Relaxed structures from a DFT study of O on C's site next to O on C's site in SiC (P63mc)

They can include metastable forms and reference structures, such as a clean host or a free molecule. Learned potentials proposed many of the starting structures, and made any amorphous part.

A periodic cell (C198O2Si200), relaxed in DD-r2SCAN (15.1% exact exchange):
400
Lattice="15.3472 0 0 -7.6736 13.2911 0 0 0 20.0951" pbc="T T T"
Si -0.001 0.001 0
Si 3.068 0.001 -0.002
Si 9.208 -0.001 0.002
Si 12.278 0 0.001
Si -1.534 2.658 0
Si 1.535 2.659 -0.001
Si 4.604 2.659 -0.001
Si 7.674 2.659 0.001
Si 10.744 2.658 0.001
Si -3.069 5.316 -0.001
Si 0 5.316 -0.001
Si 3.07 5.316 -0.001
Si 6.14 5.316 0
Si 9.209 5.316 0
Si 1.534 7.972 0
Si 4.605 7.974 0.001
Si 7.674 7.975 0
Si -6.14 10.634 -0.002
Si 3.069 10.632 0.002
Si 6.138 10.634 0
C 0.001 0.002 1.886
C 3.07 0.001 1.883
C 6.136 0.002 1.876
C 12.281 0.001 1.885
C -1.533 2.659 1.886
C 1.537 2.659 1.884
C 4.607 2.659 1.883
C 7.676 2.659 1.884
C 10.746 2.658 1.884
C -3.068 5.316 1.884
C 0.001 5.316 1.884
C 3.072 5.317 1.884
C 6.142 5.317 1.884
C 9.21 5.316 1.884
C -4.605 7.975 1.881
C -1.535 7.973 1.88
C 1.536 7.973 1.883
C 4.607 7.974 1.885
C 7.675 7.975 1.884
C -6.139 10.634 1.883
C -3.071 10.634 1.88
C -0.001 10.628 1.875
C 3.071 10.633 1.885
C 6.14 10.634 1.885
C 1.537 13.289 1.885
Si 0.002 1.775 2.511
Si 3.073 1.774 2.511
Si 6.143 1.772 2.512
Si 9.211 1.772 2.512
Si 12.28 1.771 2.516
Si -1.533 4.431 2.512
Si 1.538 4.432 2.511
Si 4.608 4.431 2.512
Si 7.677 4.429 2.514
Si 10.744 4.429 2.514
Si -3.07 7.09 2.508
Si 0.001 7.089 2.511
Si 3.072 7.089 2.512
Si 6.141 7.088 2.513
Si 9.209 7.088 2.513
Si -4.604 9.748 2.509
Si -1.536 9.746 2.505
Si 1.535 9.747 2.51
Si 4.606 9.747 2.513
Si 7.674 9.748 2.513
Si -6.137 12.407 2.51
Si -3.068 12.406 2.509
Si -0.005 12.4 2.499
Si 3.075 12.405 2.515
Si 6.139 12.406 2.515
C 0.005 1.777 4.406
C 3.076 1.775 4.402
C 6.146 1.771 4.402
C 9.214 1.769 4.399
C 12.286 1.774 4.409
C -1.531 4.432 4.406
C 1.54 4.434 4.402
C 4.61 4.431 4.403
C 7.679 4.428 4.405
C 10.747 4.427 4.404
C -3.07 7.092 4.395
C 0.002 7.091 4.401
C 3.073 7.09 4.402
C 6.143 7.088 4.404
C 9.21 7.088 4.404
C -4.605 9.749 4.399
C -1.539 9.744 4.392
C 1.536 9.748 4.398
C 4.607 9.747 4.402
C 7.674 9.749 4.404
C -6.134 12.408 4.402
C -3.067 12.406 4.398
C -0.011 12.394 4.372
C 3.081 12.407 4.407
C 6.142 12.408 4.408
Si 0.005 0.002 5.012
Si 3.078 0.002 5.019
Si 12.282 0.01 5.048
Si 10.749 2.648 5.038
Si -1.531 2.662 5.022
Si 1.544 2.663 5.021
Si 4.615 2.659 5.023
Si 7.685 2.654 5.027
Si -3.07 5.323 5.015
Si 0.005 5.321 5.022
Si 3.077 5.319 5.023
Si 6.146 5.315 5.025
Si 9.214 5.313 5.026
Si -4.603 7.978 5.02
Si -1.535 7.977 5.017
Si 1.538 7.978 5.022
Si 4.608 7.975 5.024
Si 7.676 7.975 5.025
Si -6.138 10.635 5.02
Si -3.068 10.634 5.018
Si -0.005 10.63 5.01
Si 3.072 10.634 5.024
Si 6.137 10.635 5.025
Si -1.527 13.288 5.019
Si 1.523 13.278 4.995
C 1.492 13.249 6.832
C 0.014 0.008 6.908
C 3.082 0.004 6.903
C 7.693 2.65 6.913
C 10.757 2.648 6.919
C -1.525 2.667 6.928
C 1.549 2.666 6.907
C 4.62 2.66 6.908
C -3.065 5.333 6.892
C 0.008 5.323 6.907
C 3.08 5.32 6.907
C 6.15 5.314 6.909
C 9.217 5.313 6.913
C -4.604 7.983 6.904
C -1.535 7.979 6.9
C 1.539 7.978 6.906
C 4.61 7.976 6.908
C 7.676 7.977 6.91
C -6.139 10.641 6.906
C -3.07 10.635 6.903
C -0.011 10.62 6.888
C 3.072 10.637 6.904
C 6.134 10.64 6.912
C -1.528 13.288 6.905
C 12.296 0.021 6.959
Si 1.564 0.896 7.527
Si 4.624 0.886 7.534
Si 7.695 0.865 7.538
Si 13.849 0.902 7.486
Si 3.09 3.55 7.535
Si 6.163 3.539 7.538
Si 9.235 3.531 7.54
Si 0.021 3.558 7.539
Si 12.276 3.573 7.526
Si -1.528 6.216 7.531
Si 1.546 6.208 7.535
Si 4.618 6.204 7.536
Si 7.684 6.201 7.536
Si 10.747 6.212 7.531
Si -3.067 8.866 7.533
Si -0.001 8.861 7.531
Si 3.075 8.865 7.536
Si 6.14 8.867 7.537
Si 9.208 8.868 7.532
Si -4.599 11.523 7.532
Si -1.531 11.517 7.532
Si 1.517 11.507 7.517
Si 4.595 11.536 7.55
Si 7.669 11.521 7.522
Si 10.65 0.834 7.563
O 14.213 1.036 9.259
C 1.594 0.9 9.419
C 4.647 0.887 9.425
C 7.756 0.855 9.433
C 0.016 3.546 9.429
C 3.1 3.549 9.425
C 6.187 3.532 9.429
C 9.293 3.496 9.432
C 12.36 3.708 9.399
C -1.501 6.249 9.421
C 1.551 6.2 9.425
C 4.627 6.201 9.427
C 7.695 6.197 9.427
C 10.75 6.233 9.423
C 3.077 8.847 9.427
C -3.068 8.871 9.424
C 0.003 8.858 9.424
C 6.138 8.887 9.428
C 9.201 8.884 9.423
C 1.5 11.446 9.397
C -4.603 11.528 9.423
C -1.536 11.516 9.424
C 4.573 11.559 9.425
C 7.654 11.566 9.413
O 11.935 1.419 9.771
Si 0.099 0.016 10.025
Si 3.117 0.005 10.047
Si 7.732 2.622 10.05
Si -1.55 2.695 10.019
Si 1.565 2.675 10.047
Si 4.64 2.658 10.046
Si 0.012 5.329 10.044
Si 3.089 5.321 10.046
Si 6.162 5.308 10.048
Si 9.24 5.309 10.049
Si -3.033 5.413 10.045
Si -4.608 7.999 10.046
Si -1.523 7.998 10.048
Si 1.537 7.973 10.046
Si 4.612 7.977 10.048
Si 7.675 7.984 10.047
Si -3.068 10.64 10.046
Si -0.013 10.62 10.047
Si 3.04 10.618 10.048
Si -6.142 10.653 10.044
Si -1.485 13.286 10.049
Si 10.924 2.762 10.082
Si 6.113 10.677 10.052
Si 1.66 13.176 10.072
Si 3.979 13.144 10.248
C 3.069 0.005 11.928
C 15.321 0.021 11.886
C 13.805 2.627 11.889
C 1.542 2.663 11.927
C 4.614 2.66 11.93
C 7.683 2.657 11.933
C 10.752 2.662 11.94
C -3.067 5.332 11.93
C 0 5.314 11.927
C 3.076 5.318 11.93
C 6.147 5.317 11.931
C 9.215 5.319 11.931
C -4.608 7.984 11.931
C -1.537 7.98 11.933
C 1.53 7.969 11.932
C 4.605 7.976 11.932
C 7.672 7.98 11.929
C -3.076 10.636 11.932
C -0.011 10.631 11.938
C 3.051 10.623 11.942
C 6.129 10.641 11.93
C 9.198 10.643 11.924
C -1.542 13.29 11.935
C 1.486 13.279 11.992
C 4.566 13.26 12.017
Si 0.002 1.781 12.547
Si -1.537 4.427 12.54
Si -6.145 12.414 12.544
Si 12.271 1.749 12.57
Si 3.078 1.777 12.558
Si 6.147 1.769 12.56
Si 9.202 1.759 12.565
Si 1.54 4.435 12.557
Si 4.611 4.431 12.559
Si 7.679 4.427 12.558
Si 10.745 4.438 12.567
Si -3.07 7.099 12.565
Si -0.005 7.088 12.56
Si 3.069 7.09 12.56
Si 6.139 7.089 12.559
Si 9.207 7.093 12.558
Si -1.54 9.749 12.565
Si 1.521 9.74 12.566
Si 4.591 9.748 12.562
Si -4.61 9.755 12.559
Si 7.664 9.752 12.556
Si -3.072 12.408 12.561
Si -0.023 12.404 12.584
Si 3.022 12.388 12.616
Si 6.114 12.407 12.555
C -0.003 1.774 14.437
C 3.07 1.775 14.447
C -1.537 4.422 14.435
C 1.535 4.431 14.446
C 4.606 4.431 14.449
C 7.675 4.43 14.449
C -0.005 7.086 14.45
C 6.138 7.089 14.449
C 9.206 7.09 14.448
C 7.668 9.748 14.446
C -4.611 9.751 14.448
C -6.149 12.413 14.435
C 6.14 12.405 14.449
C 6.141 1.771 14.452
C 9.211 1.771 14.458
C 12.277 1.772 14.457
C 10.743 4.432 14.453
C -3.073 7.091 14.452
C 3.068 7.089 14.45
C -1.543 9.745 14.455
C 1.525 9.741 14.458
C 4.599 9.748 14.454
C -3.077 12.406 14.451
C -0.018 12.396 14.474
C 3.05 12.39 14.494
Si 3.064 0.003 15.066
Si 6.132 -0.001 15.079
Si 15.34 0.002 15.068
Si 1.534 2.659 15.066
Si 4.607 2.659 15.07
Si 7.676 2.657 15.073
Si 10.742 2.657 15.076
Si 13.809 2.655 15.07
Si -3.07 5.316 15.067
Si -0.003 5.313 15.065
Si 3.071 5.317 15.07
Si 6.14 5.316 15.07
Si 9.207 5.317 15.071
Si -1.538 7.975 15.073
Si 1.53 7.971 15.073
Si 4.602 7.975 15.072
Si 7.671 7.976 15.069
Si 10.739 7.977 15.071
Si -3.075 10.634 15.072
Si -0.009 10.629 15.082
Si 3.06 10.624 15.088
Si 6.135 10.634 15.071
Si 9.201 10.637 15.065
Si 1.521 13.287 15.086
Si 4.597 13.285 15.075
C 9.204 10.636 16.95
C -0.002 0.002 16.952
C 3.064 0.001 16.951
C 6.133 0.001 16.962
C 9.201 0 16.968
C -1.535 2.658 16.954
C 1.533 2.658 16.951
C 4.603 2.659 16.954
C 7.673 2.658 16.958
C 10.743 2.658 16.959
C -3.069 5.315 16.952
C -0.002 5.314 16.951
C 3.069 5.316 16.954
C 6.139 5.316 16.955
C 9.208 5.317 16.955
C -1.537 7.973 16.956
C 1.533 7.971 16.957
C 4.603 7.973 16.956
C 7.672 7.976 16.954
C 10.741 7.976 16.954
C -3.073 10.633 16.955
C -0.004 10.629 16.964
C 3.066 10.626 16.968
C 6.136 10.633 16.956
C 4.602 13.29 16.959
Si 1.532 0.887 17.582
Si 4.6 0.887 17.583
Si 7.669 0.887 17.59
Si 10.74 0.885 17.587
Si 13.81 0.886 17.584
Si -0.001 3.543 17.582
Si 3.069 3.544 17.582
Si 6.139 3.544 17.584
Si 9.208 3.544 17.585
Si 12.277 3.544 17.584
Si -1.535 6.201 17.582
Si 1.533 6.2 17.582
Si 4.604 6.202 17.584
Si 7.673 6.203 17.583
Si 10.743 6.203 17.582
Si -3.071 8.861 17.583
Si -0.001 8.857 17.586
Si 3.068 8.856 17.589
Si 6.137 8.861 17.584
Si 9.206 8.863 17.581
Si -4.608 11.52 17.581
Si -1.538 11.519 17.586
Si 1.531 11.517 17.59
Si 4.601 11.517 17.587
Si 7.67 11.521 17.582
C 1.533 0.887 19.473
C 4.601 0.887 19.472
C 7.672 0.887 19.478
C 10.743 0.886 19.476
C 13.812 0.887 19.474
C 0 3.544 19.473
C 3.069 3.544 19.472
C 6.139 3.545 19.474
C 9.209 3.544 19.475
C 12.279 3.544 19.474
C -1.535 6.201 19.472
C 1.534 6.2 19.473
C 4.605 6.202 19.474
C 7.674 6.203 19.474
C 10.744 6.202 19.472
C -3.07 8.861 19.472
C 0 8.857 19.473
C 3.069 8.858 19.478
C 6.139 8.861 19.474
C 9.207 8.862 19.472
C -4.606 11.52 19.471
C -1.537 11.519 19.474
C 1.534 11.518 19.477
C 4.604 11.519 19.477
C 7.672 11.521 19.473
Si 6.136 0.001 20.092
Si -4.605 7.975 20.092
Si -1.535 7.973 20.092
Si -3.071 10.633 20.092
Si -0.001 10.63 20.091

A periodic cell (C198O2Si200, charge -1, net moment 1 μB), relaxed in DD-r2SCAN (15.1% exact exchange):
400
Lattice="15.3472 0 0 -7.6736 13.2911 0 0 0 20.0951" pbc="T T T"
Si 0 0.001 0
Si 6.138 0.002 -0.001
Si 9.209 0 0.004
Si 12.278 0.001 0.003
Si -1.535 2.659 0
Si 1.535 2.659 -0.001
Si 4.603 2.659 -0.001
Si 7.673 2.66 0.001
Si 10.743 2.659 0.001
Si -0.001 5.316 -0.001
Si 3.069 5.316 -0.001
Si 6.138 5.317 0
Si 1.534 7.973 0.003
Si 4.604 7.974 0.003
Si 7.673 7.975 -0.001
Si 0 10.631 0
Si 3.069 10.632 0.005
Si 6.139 10.633 0.002
C 0.002 0.002 1.885
C 3.073 0.002 1.88
C 6.14 0.003 1.879
C 9.212 0.001 1.886
C 12.281 0.003 1.886
C -1.534 2.66 1.884
C 1.536 2.66 1.883
C 4.606 2.661 1.883
C 7.675 2.661 1.882
C 10.745 2.661 1.883
C -3.067 5.319 1.881
C 0.001 5.318 1.884
C 3.071 5.318 1.884
C 6.14 5.319 1.884
C 9.208 5.32 1.88
C -4.603 7.977 1.879
C -1.533 7.975 1.881
C 1.536 7.975 1.886
C 4.606 7.976 1.886
C 7.674 7.978 1.883
C -6.137 10.634 1.88
C -3.068 10.634 1.88
C 0.002 10.631 1.88
C 3.072 10.636 1.889
C 6.14 10.635 1.885
Si 0.002 1.776 2.512
Si 3.072 1.775 2.512
Si 6.142 1.774 2.513
Si 9.21 1.775 2.513
Si 12.278 1.774 2.517
Si -1.534 4.432 2.514
Si 1.536 4.433 2.514
Si 4.606 4.432 2.514
Si 7.675 4.433 2.513
Si 10.743 4.434 2.511
Si -3.068 7.092 2.508
Si 0.001 7.09 2.514
Si 3.071 7.09 2.515
Si 6.141 7.091 2.514
Si 9.21 7.092 2.511
Si -4.601 9.749 2.509
Si -1.532 9.748 2.51
Si 1.537 9.749 2.516
Si 4.606 9.749 2.517
Si 7.675 9.75 2.513
Si -6.133 12.406 2.507
Si -3.065 12.407 2.51
Si 0 12.404 2.507
Si 3.076 12.409 2.522
Si 6.139 12.408 2.516
C 0.003 1.776 4.402
C 3.074 1.776 4.402
C 6.143 1.775 4.4
C 9.21 1.776 4.395
C 12.281 1.778 4.406
C -1.533 4.433 4.405
C 1.538 4.434 4.403
C 4.607 4.434 4.403
C 7.676 4.435 4.401
C 10.744 4.438 4.393
C -3.067 7.096 4.394
C 0.003 7.091 4.404
C 3.073 7.092 4.404
C 6.142 7.093 4.404
C 9.21 7.096 4.399
C -1.531 9.748 4.397
C -4.599 9.751 4.397
C 1.541 9.751 4.404
C 4.608 9.751 4.405
C 7.676 9.753 4.403
C -6.126 12.407 4.393
C -3.061 12.408 4.397
C -0.001 12.402 4.384
C 3.083 12.413 4.413
C 6.143 12.411 4.405
Si 3.083 0.002 5.018
Si 6.151 0.002 5.023
Si 9.206 0.002 5.015
Si -1.536 2.661 5.026
Si 1.539 2.663 5.025
Si 4.611 2.661 5.025
Si 7.68 2.66 5.027
Si 10.741 2.662 5.029
Si -3.072 5.326 5.016
Si 0.002 5.319 5.028
Si 3.073 5.32 5.026
Si 6.144 5.319 5.026
Si 9.211 5.322 5.022
Si -4.601 7.98 5.02
Si -1.532 7.98 5.022
Si 1.538 7.98 5.028
Si 4.607 7.979 5.028
Si 7.676 7.98 5.025
Si -6.132 10.636 5.018
Si -3.062 10.637 5.021
Si 0.003 10.638 5.022
Si 3.075 10.641 5.034
Si 6.139 10.64 5.027
Si -7.659 13.29 5.004
Si 12.285 0.018 5.055
C 3.092 0.002 6.9
C 6.152 0.003 6.904
C -1.535 2.66 6.922
C 1.54 2.663 6.91
C 4.612 2.662 6.908
C 7.681 2.661 6.905
C 10.741 2.678 6.891
C -3.069 5.336 6.888
C 0.002 5.317 6.91
C 3.073 5.321 6.908
C 6.142 5.321 6.908
C 9.209 5.33 6.901
C -4.601 7.986 6.902
C -1.531 7.981 6.904
C 1.539 7.979 6.91
C 4.607 7.981 6.911
C 7.674 7.985 6.908
C -6.129 10.638 6.902
C -3.061 10.638 6.903
C 0.004 10.633 6.9
C 3.078 10.647 6.914
C 6.138 10.644 6.913
C -7.638 13.286 6.885
C 1.515 13.28 6.86
C 12.309 0.031 6.961
Si 1.572 0.891 7.525
Si 4.63 0.889 7.536
Si 7.699 0.883 7.547
Si 13.878 0.889 7.473
Si 3.078 3.549 7.538
Si 6.152 3.545 7.54
Si 9.215 3.554 7.541
Si 12.258 3.572 7.531
Si -1.535 6.211 7.534
Si 1.536 6.205 7.539
Si 4.609 6.207 7.539
Si 7.677 6.21 7.537
Si 10.742 6.214 7.531
Si -3.064 8.867 7.534
Si 0.003 8.869 7.538
Si 3.072 8.872 7.541
Si 6.139 8.871 7.54
Si 9.212 8.867 7.532
Si -4.59 11.523 7.532
Si -1.522 11.525 7.536
Si 1.533 11.534 7.543
Si 7.682 11.516 7.519
Si 10.683 0.891 7.586
Si 0 3.547 7.553
Si 4.604 11.546 7.561
O 14.307 0.976 9.189
C 1.616 0.887 9.418
C 4.654 0.889 9.425
C 7.75 0.878 9.429
C -0.049 3.506 9.438
C 3.072 3.546 9.426
C 6.154 3.543 9.428
C 9.218 3.562 9.416
C 12.251 3.661 9.387
C -1.529 6.225 9.422
C 1.527 6.189 9.427
C 4.609 6.205 9.428
C 7.675 6.215 9.426
C 10.733 6.239 9.419
C -3.065 8.87 9.424
C 0.003 8.867 9.428
C 3.069 8.853 9.431
C 6.138 8.881 9.43
C 9.204 8.88 9.422
C -4.591 11.524 9.423
C -1.526 11.524 9.425
C 1.527 11.517 9.418
C 4.61 11.54 9.439
C 7.676 11.543 9.41
O 12.201 1.39 9.864
Si 3.131 0.003 10.046
Si 6.206 0.006 10.046
Si 7.714 2.646 10.039
Si 10.773 2.571 10.017
Si 13.654 2.596 10.015
Si 1.527 2.664 10.042
Si 4.621 2.66 10.044
Si -0.019 5.294 10.041
Si 3.071 5.317 10.045
Si 6.147 5.315 10.045
Si 9.219 5.315 10.04
Si -3.077 5.364 10.033
Si -4.607 7.993 10.044
Si -1.527 7.985 10.045
Si 1.528 7.968 10.047
Si 4.605 7.979 10.049
Si 7.672 7.984 10.046
Si -6.129 10.643 10.042
Si -3.055 10.639 10.045
Si 0.012 10.648 10.046
Si 3.043 10.632 10.048
Si -7.549 13.285 10.01
Si 9.42 0.038 10.086
Si 6.134 10.661 10.055
Si 4.074 13.137 10.268
C 3.074 0.001 11.928
C 15.324 0.011 11.879
C 10.746 2.646 11.939
C 13.787 2.614 11.899
C 1.532 2.655 11.926
C 4.607 2.658 11.93
C 7.679 2.656 11.931
C -0.01 5.304 11.927
C 3.068 5.314 11.931
C 6.14 5.316 11.931
C 9.21 5.316 11.928
C 12.273 5.32 11.922
C -4.607 7.98 11.93
C -1.538 7.974 11.931
C 1.527 7.964 11.933
C 4.602 7.973 11.934
C 7.674 7.976 11.931
C -6.142 10.637 11.925
C -3.07 10.634 11.931
C -0.006 10.63 11.938
C 3.054 10.622 11.944
C 6.139 10.631 11.935
C -1.534 13.29 11.934
C 1.502 13.276 12.006
C 4.571 13.234 12.063
Si -0.012 1.775 12.539
Si -1.55 4.409 12.532
Si 10.744 4.413 12.546
Si -6.142 12.41 12.541
Si 12.254 1.743 12.578
Si 3.072 1.774 12.554
Si 6.148 1.77 12.556
Si 9.209 1.758 12.562
Si 1.53 4.427 12.553
Si 4.606 4.429 12.556
Si 7.678 4.424 12.554
Si -3.072 7.086 12.556
Si -0.008 7.078 12.555
Si 3.066 7.086 12.558
Si 6.138 7.087 12.558
Si 9.209 7.084 12.555
Si -4.604 9.75 12.557
Si -1.535 9.745 12.559
Si 1.523 9.738 12.564
Si 4.594 9.746 12.562
Si 7.671 9.745 12.558
Si -3.064 12.406 12.558
Si -0.009 12.404 12.578
Si 3.022 12.382 12.633
Si 6.124 12.396 12.566
C -0.007 1.767 14.436
C 3.067 1.772 14.446
C -1.542 4.416 14.433
C 1.532 4.427 14.445
C 4.602 4.429 14.449
C 7.672 4.429 14.449
C 10.739 4.427 14.448
C -3.073 7.086 14.448
C -0.006 7.08 14.448
C 6.137 7.087 14.45
C 9.206 7.087 14.448
C -4.608 9.748 14.448
C 7.672 9.744 14.449
C -6.147 12.409 14.435
C 6.137 1.77 14.451
C 9.204 1.77 14.465
C 12.27 1.765 14.469
C 3.066 7.086 14.45
C -1.541 9.741 14.452
C 1.526 9.738 14.459
C 4.6 9.746 14.456
C -3.075 12.404 14.45
C -0.018 12.394 14.474
C 3.048 12.384 14.509
C 6.146 12.398 14.46
Si 3.066 0 15.063
Si 15.342 -0.001 15.07
Si 13.803 2.65 15.068
Si 1.529 2.655 15.062
Si 4.604 2.656 15.067
Si 7.674 2.655 15.072
Si 10.736 2.655 15.075
Si -0.008 5.307 15.061
Si 3.067 5.313 15.067
Si 6.139 5.314 15.068
Si 9.208 5.313 15.066
Si 12.272 5.309 15.061
Si -1.539 7.97 15.068
Si 1.528 7.968 15.071
Si 4.602 7.972 15.071
Si 7.673 7.972 15.068
Si 10.74 7.973 15.066
Si -3.072 10.632 15.069
Si -0.008 10.628 15.079
Si 3.059 10.62 15.092
Si 6.138 10.63 15.074
Si 9.204 10.634 15.063
Si -1.54 13.288 15.077
Si 1.519 13.287 15.088
Si 4.597 13.28 15.079
C -0.004 5.311 16.949
C 12.277 5.313 16.95
C -0.001 0 16.955
C 3.065 -0.001 16.95
C 6.133 0.001 16.962
C 9.2 -0.001 16.972
C 1.531 2.656 16.95
C 4.601 2.658 16.954
C 7.669 2.658 16.96
C 10.74 2.657 16.962
C 13.812 2.655 16.955
C 3.067 5.314 16.954
C 6.137 5.315 16.954
C 9.206 5.315 16.954
C -1.537 7.971 16.954
C 1.532 7.969 16.957
C 4.602 7.972 16.957
C 7.672 7.974 16.954
C 10.741 7.974 16.952
C -3.072 10.632 16.954
C -0.003 10.627 16.964
C 3.066 10.622 16.973
C 6.137 10.63 16.959
C 9.206 10.634 16.95
C 4.603 13.286 16.965
Si 1.533 0.886 17.582
Si 4.6 0.886 17.582
Si 7.669 0.887 17.591
Si 10.74 0.884 17.588
Si 13.81 0.884 17.585
Si -0.003 3.541 17.581
Si 3.067 3.542 17.58
Si 6.137 3.544 17.583
Si 9.206 3.543 17.585
Si 12.276 3.542 17.582
Si -1.537 6.199 17.579
Si 1.531 6.198 17.581
Si 4.602 6.2 17.583
Si 7.672 6.201 17.581
Si 10.742 6.2 17.579
Si -3.071 8.859 17.581
Si -0.002 8.856 17.585
Si 3.066 8.854 17.591
Si 6.137 8.858 17.585
Si 9.207 8.861 17.579
Si -4.606 11.519 17.58
Si -1.537 11.518 17.585
Si 1.531 11.516 17.591
Si 4.601 11.515 17.59
Si 7.671 11.519 17.582
C 1.534 0.887 19.473
C 4.602 0.888 19.472
C 7.672 0.887 19.479
C 10.743 0.886 19.478
C 13.813 0.886 19.476
C 0 3.544 19.473
C 3.068 3.544 19.472
C 6.137 3.545 19.474
C 9.208 3.545 19.475
C 12.278 3.544 19.473
C -1.535 6.201 19.471
C 1.533 6.201 19.473
C 4.603 6.202 19.474
C 7.673 6.203 19.472
C 10.743 6.202 19.47
C -3.069 8.861 19.471
C 0 8.858 19.474
C 3.069 8.858 19.481
C 6.138 8.86 19.475
C 9.208 8.862 19.47
C -4.605 11.52 19.471
C -1.535 11.519 19.474
C 1.534 11.518 19.48
C 4.604 11.518 19.48
C 7.673 11.52 19.473
Si 3.07 0.001 20.093
Si -3.069 5.316 20.093
Si 9.208 5.317 20.093
Si -4.604 7.975 20.091
Si -1.534 7.973 20.093
Si -6.139 10.633 20.092
Si -3.069 10.633 20.092
